Relaxed structures: Mg5Al9

One point defect at a time was put into Mg5Al9: Mg-on-Al antisite (site 1 of 3); Mg interstitial. The perfect cell has 56 atoms. Its lattice was held, and the atoms relaxed.

A neutral Mg-on-Al antisite (site 1 of 3) in Mg5Al9 (R-3m), 56-atom cell, relaxed in r2SCAN:
{"group": "R-3m", "cell": {"a": 10.717, "c": 32.181}, "sites": [["Al", "6c", 0, 0, 0.1398], ["Al", "9e", 0, 0.5, 0], ["Al", "18h", 0.0048, 0.5024, 0.863], ["Al", "18h", 0.0818, 0.1635, 0.4026], ["Al", "18h", 0.0851, 0.1701, 0.9284], ["Al", "36i", 0.0034, 0.2519, 0.735], ["Mg", "3a", 0, 0, 0], ["Mg", "3b", 0, 0, 0.5], ["Mg", "6c", 0, 0, 0.2237], ["Mg", "6c", 0, 0, 0.318], ["Mg", "9d", 0, 0.5, 0.5], ["Mg", "18h", 0.002, 0.501, 0.317], ["Mg", "18h", 0.0023, 0.5011, 0.2216]]}

A neutral Mg-on-Al antisite (site 1 of 3) in Mg5Al9 (R-3m), 56-atom cell, relaxed in PBEsol:
{"group": "R-3m", "cell": {"a": 10.744, "c": 32.157}, "sites": [["Al", "6c", 0, 0, 0.3596], ["Al", "9d", 0, 0.5, 0.5], ["Al", "18h", 0.0049, 0.5025, 0.3625], ["Al", "18h", 0.0817, 0.1635, 0.9029], ["Al", "18h", 0.085, 0.1701, 0.428], ["Al", "36i", 0.0034, 0.2521, 0.2352], ["Mg", "3a", 0, 0, 0], ["Mg", "3b", 0, 0, 0.5], ["Mg", "6c", 0, 0, 0.1816], ["Mg", "6c", 0, 0, 0.2759], ["Mg", "9e", 0, 0.5, 0], ["Mg", "18h", 0.0018, 0.5009, 0.8173], ["Mg", "18h", 0.0025, 0.5012, 0.7218]]}

A neutral Mg interstitial in Mg5Al9 (R-3m), 56-atom cell, relaxed in r2SCAN:
57
Lattice="-5.3584 -9.281 0 5.3584 -9.281 0 0 6.1873 10.7269" pbc="T T T"
Mg -0.04 -9.257 0
Mg 5.08 -9.488 0.319
Mg 1.719 -14.426 0.761
Al -0.619 -15.881 0.888
Al 2.331 -11.113 0.907
Al -0.497 -6.3 0.917
Al -2.943 -10.962 0.959
Mg -0.308 -12.423 1.819
Mg -2.955 -7.947 1.781
Mg 2.333 -7.896 1.762
Mg -0.248 -3.225 1.766
Al -1.497 -10.109 3.137
Al 1.147 -5.481 3.061
Al 3.782 -5.5 3.135
Al -1.519 -0.872 3.086
Al 1.128 -10.127 3.166
Al -0.207 -7.832 3.16
Al -1.576 -5.485 3.227
Al -2.888 -3.216 3.212
Al 2.483 -3.21 3.186
Al 1.119 -0.863 3.195
Al -0.21 1.413 3.203
Al -4.21 -5.505 3.296
Mg 2.607 -7.746 4.822
Mg -0.082 -3.111 4.846
Mg -0.059 -12.369 4.883
Mg -2.737 -7.757 4.862
Al 2.635 -10.827 5.378
Al -0.026 -6.176 5.363
Al 5.303 -6.146 5.371
Al 2.654 -1.557 5.371
Mg 0.01 -9.246 5.896
Mg -2.679 -4.611 5.92
Mg 2.657 -4.613 5.859
Mg 0.002 0.012 5.88
Al 4.146 -6.866 7.447
Al -2.537 -9.162 7.548
Al 2.814 -9.139 7.515
Al -3.845 -6.873 7.538
Al 1.503 -6.869 7.529
Al 0.148 -13.786 7.607
Al -1.188 -11.517 7.557
Al 0.122 -4.521 7.575
Al -1.199 -2.218 7.583
Al 1.418 -2.238 7.606
Al 1.447 -11.495 7.681
Al -1.212 -6.882 7.654
Mg 2.829 -4.426 8.922
Mg 0.19 -9.159 8.976
Mg -2.414 -4.45 8.98
Mg 0.276 0.105 8.961
Al 0.374 -6.055 9.834
Al 2.878 -1.413 9.783
Al -2.381 -1.199 9.825
Al 0.619 3.395 9.853
Mg -1.809 2.095 9.982
Mg -2.414 -7.626 10.433

A neutral Mg interstitial in Mg5Al9 (R-3m), 56-atom cell, relaxed in PBEsol:
57
Lattice="-5.3721 -9.3047 0 5.3721 -9.3047 0 0 6.2032 10.7189" pbc="T T T"
Mg 5.236 -9.471 0.077
Mg 1.641 -14.481 0.663
Al -0.633 -16.014 0.854
Al 2.348 -11.077 0.888
Al -0.425 -6.326 0.899
Al -2.875 -10.959 0.953
Mg -0.271 -12.426 1.843
Mg -2.942 -7.942 1.795
Mg 2.328 -7.912 1.77
Mg -0.183 -3.19 1.786
Al -1.482 -10.121 3.143
Al 1.178 -5.487 3.057
Al 3.818 -5.51 3.089
Al -1.502 -0.846 3.051
Al 1.147 -10.14 3.176
Al -0.199 -7.841 3.164
Al -1.556 -5.481 3.19
Al -2.866 -3.205 3.18
Al 2.517 -3.211 3.18
Al 1.14 -0.855 3.182
Al -0.184 1.431 3.214
Al -4.195 -5.497 3.273
Mg 2.616 -7.756 4.83
Mg -0.073 -3.112 4.848
Mg -0.046 -12.402 4.901
Mg -2.744 -7.763 4.864
Al 2.65 -10.846 5.369
Al -0.039 -6.197 5.365
Al 5.308 -6.146 5.366
Al 2.658 -1.555 5.367
Mg 2.657 -4.638 5.834
Mg -0.002 -9.275 5.885
Mg -2.696 -4.621 5.905
Mg -0.011 0.018 5.867
Al 2.79 -9.171 7.541
Al -3.885 -6.908 7.518
Al 4.12 -6.892 7.459
Al 0.13 -13.841 7.646
Al -1.211 -11.567 7.557
Al -2.564 -9.196 7.552
Al 1.471 -6.901 7.558
Al 0.1 -4.539 7.555
Al 1.401 -2.255 7.591
Al -1.215 -2.222 7.569
Al 1.431 -11.542 7.682
Al -1.255 -6.902 7.683
Mg 0.118 -9.215 8.948
Mg 2.791 -4.46 8.893
Mg 0.246 0.1 8.933
Mg -2.416 -4.442 8.966
Al 0.3 -6.043 9.845
Al 2.821 -1.466 9.782
Al -2.405 -1.255 9.836
Al 0.711 3.372 9.88
Mg -1.747 2.154 10.069
Mg -2.537 -7.756 10.674
Mg -0.035 -3.072 10.715
